Relaxed structures: P42/nmc HfO2(001) on R-3c InBO3(10-14)

6 cells of HfO2(001) on 2 of InBO3(10-14), with [110] along [1-210]; the film is strained by +0.5% and −4.0% in the plane and +1.2% along its normal. The learned potential PET-MAD placed the film on the substrate, for up to three pairs of terminations. DFT then relaxed up to 6 Å on each side of the interface, with the rest of the substrate held and the rest of the film rigid, and the same atoms of each slab alone.

The interface (28 B, 42 Hf, 28 In and 168 O atoms), relaxed in r2SCAN+rVV10:
266
Lattice="4.8395 0 0 0 15.195 0 0 0 51.2" pbc="T T F"
O 3.188 1.444 6.718
O 1.648 5.245 6.718
O 3.188 9.042 6.718
O 1.648 12.843 6.718
B 2.482 2.333 7.439
O 1.082 2.351 7.413
B 2.356 6.133 7.439
O 3.754 6.149 7.412
O 1.082 9.948 7.413
B 2.482 9.931 7.439
B 2.356 13.73 7.439
O 3.754 13.747 7.412
In 4.783 0.48 7.604
In 0.053 4.28 7.602
In 4.783 8.078 7.604
In 0.053 11.877 7.602
O 3.124 3.273 8.275
O 1.713 7.07 8.278
O 3.124 10.871 8.275
O 1.713 14.668 8.278
O 4.143 0.775 9.62
O 0.694 4.572 9.619
O 4.143 8.372 9.62
O 0.694 12.169 9.619
B 0.001 1.67 10.393
O 1.375 1.676 10.35
In 2.441 3.561 10.352
O 3.464 5.474 10.35
B 4.838 5.469 10.392
In 2.396 7.36 10.351
B 0.001 9.268 10.393
O 1.375 9.274 10.35
In 2.442 11.159 10.352
O 3.464 13.071 10.35
B 4.838 13.066 10.392
In 2.396 14.957 10.351
O 4.157 2.56 11.181
O 0.68 6.361 11.18
O 4.157 10.157 11.181
O 0.68 13.958 11.18
O 3.109 0.087 12.395
O 1.731 3.886 12.395
O 3.109 7.685 12.395
O 1.731 11.483 12.395
O 1.042 0.965 13.204
B 2.42 0.965 13.204
In 0 2.864 13.204
B 2.42 4.764 13.204
O 3.798 4.764 13.204
In 0 6.663 13.204
O 1.042 8.562 13.204
B 2.42 8.562 13.204
In 0 10.462 13.204
B 2.42 12.361 13.204
O 3.798 12.361 13.204
In 0 14.261 13.204
O 3.109 1.843 14.012
O 1.731 5.641 14.012
O 3.109 9.44 14.012
O 1.731 13.239 14.012
O 0.689 3.17 15.235
O 4.151 6.969 15.235
O 0.689 10.767 15.235
O 4.151 14.566 15.235
B 0 0.249 16.043
O 1.378 0.249 16.043
In 2.42 2.148 16.043
B 0 4.048 16.043
O 3.462 4.048 16.043
In 2.42 5.947 16.043
B 0 7.846 16.043
O 1.378 7.846 16.043
In 2.42 9.746 16.043
B 0 11.645 16.043
O 3.462 11.645 16.043
In 2.42 13.544 16.043
O 4.151 1.127 16.852
O 0.689 4.925 16.852
O 4.151 8.724 16.852
O 0.689 12.523 16.852
O 1.731 2.454 18.074
O 3.109 6.253 18.074
O 1.731 10.051 18.074
O 3.109 13.85 18.074
In 0 1.432 18.883
B 2.42 3.332 18.883
O 3.798 3.332 18.883
In 0 5.231 18.883
O 1.042 7.13 18.883
B 2.42 7.13 18.883
In 0 9.03 18.883
B 2.42 10.929 18.883
O 3.798 10.929 18.883
In 0 12.828 18.883
O 1.042 14.728 18.883
B 2.42 14.728 18.883
O 3.109 0.41 19.691
O 1.731 4.209 19.691
O 3.109 8.008 19.691
O 1.731 11.807 19.691
O 4.141 5.499 20.894
O 0.671 9.364 20.877
O 4.141 13.142 20.924
O 0.664 1.692 20.95
O 3.439 10.262 21.646
B 4.825 2.605 21.725
O 1.363 6.408 21.71
B 4.827 6.408 21.66
In 2.397 8.339 21.66
B 4.813 10.247 21.661
O 1.373 14.019 21.71
B 4.838 14.001 21.736
In 2.425 0.696 21.762
O 3.442 2.601 21.774
In 2.428 4.527 21.777
In 2.406 12.148 21.75
O 4.13 7.327 22.4
O 0.667 3.518 22.486
O 0.656 11.118 22.483
O 4.151 14.84 22.584
O 1.589 8.699 23.597
O 3.184 4.994 23.831
O 1.899 0.756 23.921
O 3.02 12.424 23.883
O 3.69 9.477 24.279
In 4.824 7.605 24.389
In 0.046 3.763 24.548
B 2.35 9.436 24.465
In 4.703 11.287 24.465
O 0.893 13.135 24.516
B 2.53 1.837 24.575
O 3.947 1.787 24.578
O 1.021 5.738 24.61
B 2.405 5.831 24.615
In 0.055 15.098 24.585
B 2.22 12.952 24.884
O 1.913 2.925 25.014
O 2.982 6.971 25.195
O 1.679 10.158 25.442
O 2.655 13.257 26.138
O 0.049 8.109 26.517
O 4.196 11.032 26.52
O 4.732 3.681 26.723
O 0.093 14.428 26.676
O 2.636 1.089 26.779
O 2.545 5.348 26.843
Hf 3.352 7.092 27.348
Hf 0.849 9.822 27.311
Hf 4.085 12.725 27.628
Hf 3.685 2.36 27.835
Hf 1.075 4.777 27.918
Hf 1.541 15.103 27.853
O 2.277 8.54 28.186
O 0.908 11.609 28.349
O 4.75 6.3 28.641
O 0.247 1.233 28.723
O 2.324 3.475 28.759
O 2.79 13.853 28.796
O 0.016 9.023 29.161
O 2.337 6.124 29.329
O 3.224 11.471 29.27
O 0.34 13.861 29.337
O 2.627 1.114 29.435
O 4.789 3.701 29.437
Hf 1.227 7.634 30.038
Hf 1.639 12.467 30.108
Hf 1.359 2.425 30.372
Hf 3.863 15.008 30.406
Hf 3.716 5.106 30.464
Hf 3.857 10.089 30.519
O 2.486 8.744 31.187
O 0.193 6.416 31.311
O 0.366 11.376 31.325
O 0.077 1.258 31.409
O 2.474 3.778 31.394
O 2.531 13.816 31.401
O 0.087 8.899 31.947
O 2.723 11.236 31.94
O 2.51 1.261 31.963
O 0.045 3.876 31.978
O 2.658 6.229 31.996
O 0.068 13.97 31.993
Hf 3.771 2.51 32.981
Hf 1.352 5.043 32.981
Hf 3.771 7.575 32.981
Hf 1.352 10.108 32.981
Hf 3.771 12.64 32.981
Hf 1.352 15.173 32.981
O 0.144 1.246 34.027
O 2.564 3.779 34.027
O 0.144 6.311 34.027
O 2.564 8.844 34.027
O 0.144 11.376 34.027
O 2.564 13.909 34.027
O 2.563 1.246 34.542
O 0.144 3.778 34.542
O 2.563 6.311 34.542
O 0.144 8.843 34.542
O 2.563 11.376 34.542
O 0.144 13.908 34.542
Hf 1.352 2.511 35.589
Hf 3.772 5.044 35.589
Hf 1.352 7.576 35.589
Hf 3.772 10.109 35.589
Hf 1.352 12.641 35.589
Hf 3.772 15.174 35.589
O 0.145 1.244 36.635
O 2.564 3.776 36.635
O 0.145 6.309 36.635
O 2.564 8.841 36.635
O 0.145 11.374 36.635
O 2.564 13.906 36.635
O 2.563 1.243 37.149
O 0.144 3.776 37.149
O 2.563 6.308 37.149
O 0.144 8.841 37.149
O 2.563 11.373 37.149
O 0.144 13.906 37.149
Hf 3.771 2.51 38.196
Hf 1.352 5.043 38.196
Hf 3.771 7.575 38.196
Hf 1.352 10.108 38.196
Hf 3.771 12.64 38.196
Hf 1.352 15.173 38.196
O 0.15 1.252 39.222
O 2.57 3.785 39.222
O 0.15 6.317 39.222
O 2.57 8.85 39.222
O 0.15 11.382 39.222
O 2.57 13.915 39.222
O 2.57 1.25 39.818
O 0.15 3.783 39.818
O 2.57 6.315 39.818
O 0.15 8.848 39.818
O 2.57 11.38 39.818
O 0.15 13.913 39.818
Hf 1.349 2.507 40.833
Hf 3.768 5.04 40.833
Hf 1.349 7.572 40.833
Hf 3.768 10.105 40.833
Hf 1.349 12.637 40.833
Hf 3.768 15.17 40.833
O 0.153 1.229 41.825
O 2.573 3.762 41.825
O 0.153 6.294 41.825
O 2.573 8.826 41.825
O 0.153 11.359 41.825
O 2.573 13.892 41.825
O 2.574 1.226 42.541
O 0.154 3.759 42.541
O 2.574 6.291 42.541
O 0.154 8.824 42.541
O 2.574 11.356 42.541
O 0.154 13.889 42.541
Hf 3.779 2.495 43.502
Hf 1.36 5.028 43.502
Hf 3.779 7.56 43.502
Hf 1.36 10.093 43.502
Hf 3.779 12.625 43.502
Hf 1.36 15.158 43.502
O 0.152 1.23 44.47
O 2.572 3.762 44.47
O 0.152 6.295 44.47
O 2.572 8.827 44.47
O 0.152 11.36 44.47
O 2.572 13.892 44.47

The strained slab of P42/nmc HfO2(001) alone (42 Hf and 84 O atoms), relaxed in r2SCAN+rVV10:
126
Lattice="4.8395 0 0 0 15.195 0 0 0 32" pbc="T T F"
O 2.588 1.243 7.131
O 0.169 3.777 7.131
O 2.59 6.307 7.131
O 0.17 8.841 7.131
O 2.589 11.373 7.131
O 0.169 13.907 7.131
Hf 3.798 2.51 8.093
Hf 1.379 5.042 8.096
Hf 3.799 7.574 8.093
Hf 1.379 10.107 8.097
Hf 3.799 12.639 8.093
Hf 1.379 15.172 8.097
O 0.17 1.247 9.054
O 2.591 3.775 9.055
O 0.172 6.313 9.054
O 2.592 8.841 9.054
O 0.172 11.377 9.054
O 2.591 13.905 9.054
O 2.587 1.236 9.769
O 0.17 3.774 9.768
O 2.59 6.302 9.769
O 0.171 8.839 9.768
O 2.588 11.367 9.769
O 0.17 13.903 9.768
Hf 1.353 2.48 10.758
Hf 3.773 5.012 10.761
Hf 1.353 7.545 10.758
Hf 3.773 10.077 10.76
Hf 1.353 12.61 10.758
Hf 3.772 15.142 10.761
O 0.148 1.212 11.775
O 2.568 3.743 11.776
O 0.149 6.277 11.775
O 2.569 8.807 11.776
O 0.148 11.342 11.775
O 2.567 13.873 11.776
O 2.567 1.209 12.367
O 0.146 3.744 12.367
O 2.568 6.274 12.367
O 0.147 8.808 12.367
O 2.567 11.339 12.367
O 0.146 13.873 12.367
Hf 3.767 2.484 13.393
Hf 1.348 5.016 13.393
Hf 3.767 7.549 13.393
Hf 1.348 10.082 13.393
Hf 3.767 12.614 13.393
Hf 1.348 15.146 13.393
O 0.14 1.22 14.44
O 2.56 3.752 14.44
O 0.14 6.285 14.44
O 2.56 8.817 14.44
O 0.14 11.35 14.44
O 2.56 13.883 14.44
O 2.559 1.22 14.954
O 0.14 3.752 14.954
O 2.559 6.285 14.954
O 0.14 8.817 14.954
O 2.559 11.35 14.954
O 0.14 13.882 14.954
Hf 1.348 2.485 16.001
Hf 3.768 5.018 16.001
Hf 1.348 7.55 16.001
Hf 3.768 10.083 16.001
Hf 1.348 12.615 16.001
Hf 3.768 15.148 16.001
O 0.141 1.218 17.048
O 2.561 3.75 17.048
O 0.141 6.282 17.048
O 2.561 8.815 17.048
O 0.141 11.348 17.048
O 2.561 13.88 17.048
O 2.559 1.217 17.562
O 0.14 3.75 17.562
O 2.559 6.282 17.562
O 0.14 8.815 17.562
O 2.559 11.347 17.562
O 0.14 13.88 17.562
Hf 3.767 2.484 18.608
Hf 1.348 5.016 18.608
Hf 3.767 7.549 18.608
Hf 1.348 10.082 18.608
Hf 3.767 12.614 18.608
Hf 1.348 15.146 18.608
O 0.146 1.226 19.634
O 2.566 3.759 19.634
O 0.146 6.291 19.634
O 2.566 8.824 19.634
O 0.146 11.356 19.634
O 2.566 13.889 19.634
O 2.566 1.224 20.23
O 0.146 3.756 20.23
O 2.566 6.289 20.23
O 0.146 8.821 20.23
O 2.566 11.354 20.23
O 0.146 13.886 20.23
Hf 1.345 2.481 21.245
Hf 3.764 5.013 21.245
Hf 1.345 7.546 21.245
Hf 3.764 10.079 21.245
Hf 1.345 12.611 21.245
Hf 3.764 15.143 21.245
O 0.149 1.203 22.238
O 2.569 3.735 22.238
O 0.149 6.268 22.238
O 2.569 8.8 22.238
O 0.149 11.333 22.238
O 2.569 13.865 22.238
O 2.57 1.2 22.953
O 0.15 3.733 22.953
O 2.57 6.265 22.953
O 0.15 8.798 22.953
O 2.57 11.33 22.953
O 0.15 13.863 22.953
Hf 3.775 2.469 23.914
Hf 1.356 5.002 23.914
Hf 3.775 7.534 23.914
Hf 1.356 10.066 23.914
Hf 3.775 12.599 23.914
Hf 1.356 15.132 23.914
O 0.148 1.204 24.882
O 2.568 3.736 24.882
O 0.148 6.269 24.882
O 2.568 8.801 24.882
O 0.148 11.334 24.882
O 2.568 13.866 24.882
